Relaxed structures from a DFT study of XeF2 adsorbed on Si(111), with one H on each top Si atom

They can include metastable forms and reference structures, such as a clean host or a free molecule. Learned potentials proposed many of the starting structures, and made any amorphous part.

A slab (F2H18Si54Xe), relaxed in r2SCAN+rVV10 with the first 27 atoms held:
75
Lattice="11.531 0 0 -5.7655 9.9862 0 0 0 31" pbc="T T F"
H 1.922 1.11 5
H 5.766 1.11 5
H 9.609 1.11 5
H 0 4.438 5
H 3.844 4.438 5
H 7.687 4.438 5
H -1.922 7.767 5
H 1.922 7.767 5
H 5.766 7.767 5
Si 1.922 1.11 6.496
Si 5.766 1.11 6.496
Si 9.609 1.11 6.496
Si 0 4.438 6.496
Si 3.844 4.438 6.496
Si 7.687 4.438 6.496
Si -1.922 7.767 6.496
Si 1.922 7.767 6.496
Si 5.766 7.767 6.496
Si 0 0 7.28
Si 3.844 0 7.28
Si 7.687 0 7.28
Si -1.922 3.329 7.28
Si 1.922 3.329 7.28
Si 5.766 3.329 7.28
Si -3.844 6.657 7.28
Si 0 6.657 7.28
Si 3.844 6.657 7.28
Si 0.001 0 9.629
Si 3.843 0.001 9.629
Si 7.689 0.003 9.63
Si 1.923 3.328 9.629
Si 5.766 3.329 9.632
Si 9.608 3.326 9.63
Si 0.004 6.655 9.623
Si 3.845 6.657 9.629
Si 7.686 6.657 9.629
Si 0.001 2.219 10.416
Si 3.845 2.219 10.421
Si 7.687 2.22 10.43
Si -1.918 5.549 10.403
Si 1.924 5.547 10.416
Si 5.766 5.547 10.421
Si -3.843 8.876 10.416
Si 0.001 8.873 10.404
Si 3.845 8.876 10.416
Si -1.914 5.55 12.748
Si 0.002 8.869 12.749
Si 0.003 2.219 12.768
Si 3.842 2.222 12.774
Si 7.687 2.22 12.79
Si 1.928 5.545 12.767
Si 5.762 5.548 12.774
Si -3.843 8.876 12.767
Si 3.845 8.874 12.768
Si 1.923 1.107 13.533
Si 5.759 1.094 13.521
Si 9.616 1.106 13.532
Si 0.002 4.44 13.525
Si 3.845 4.438 13.546
Si 7.697 4.453 13.52
Si -1.917 7.765 13.519
Si 1.922 7.765 13.525
Si 5.768 7.767 13.533
H 5.734 1.03 15.013
H 1.92 1.106 15.029
H 9.635 1.095 15.029
H -0.01 4.443 15.021
H 3.828 4.447 15.038
H 7.74 4.508 15.012
H -1.908 7.759 15.015
H 1.913 7.773 15.021
H 5.768 7.77 15.029
F 5.834 3.285 16.402
Xe 7.415 2.388 17.245
F 8.985 1.499 18.093

A slab (F2H18Si54Xe), relaxed in r2SCAN+rVV10 with the first 27 atoms held:
75
Lattice="11.531 0 0 -5.7655 9.9862 0 0 0 31" pbc="T T F"
H 1.922 1.11 5
H 5.766 1.11 5
H 9.609 1.11 5
H 0 4.438 5
H 3.844 4.438 5
H 7.687 4.438 5
H -1.922 7.767 5
H 1.922 7.767 5
H 5.766 7.767 5
Si 1.922 1.11 6.496
Si 5.766 1.11 6.496
Si 9.609 1.11 6.496
Si 0 4.438 6.496
Si 3.844 4.438 6.496
Si 7.687 4.438 6.496
Si -1.922 7.767 6.496
Si 1.922 7.767 6.496
Si 5.766 7.767 6.496
Si 0 0 7.28
Si 3.844 0 7.28
Si 7.687 0 7.28
Si -1.922 3.329 7.28
Si 1.922 3.329 7.28
Si 5.766 3.329 7.28
Si -3.844 6.657 7.28
Si 0 6.657 7.28
Si 3.844 6.657 7.28
Si 0 0.003 9.63
Si 3.846 0.001 9.627
Si 7.687 0 9.63
Si -1.92 3.328 9.63
Si 1.92 3.328 9.63
Si 5.766 3.325 9.626
Si -3.84 6.656 9.629
Si 0.001 6.657 9.629
Si 3.841 6.657 9.629
Si 0.001 2.22 10.426
Si 3.844 2.219 10.415
Si 7.688 2.219 10.415
Si -1.919 5.546 10.418
Si 1.922 5.546 10.42
Si 5.766 5.547 10.405
Si -3.843 8.877 10.409
Si 0 8.876 10.416
Si 3.847 8.876 10.417
Si 0 2.217 12.78
Si 3.843 2.216 12.764
Si 7.688 2.216 12.764
Si -1.919 5.546 12.769
Si 1.921 5.547 12.772
Si 5.767 5.526 12.756
Si -3.829 8.887 12.763
Si 0 8.878 12.767
Si 3.834 8.886 12.774
Si 1.925 1.115 13.544
Si 5.766 1.111 13.53
Si 9.606 1.117 13.547
Si 0.002 4.437 13.539
Si 3.841 4.432 13.531
Si 7.693 4.433 13.531
Si -1.917 7.763 13.533
Si 1.917 7.765 13.534
Si 5.772 7.757 13.466
H 1.948 1.112 15.035
H 5.766 1.111 15.025
H 9.58 1.122 15.037
H 0.002 4.444 15.033
H 3.853 4.426 15.025
H 7.683 4.434 15.025
H -1.919 7.769 15.027
H 1.906 7.775 15.027
F 5.796 7.726 15.112
H 5.733 9.078 16.171
F 5.7 9.918 16.575
Xe 3.643 6.696 17.743
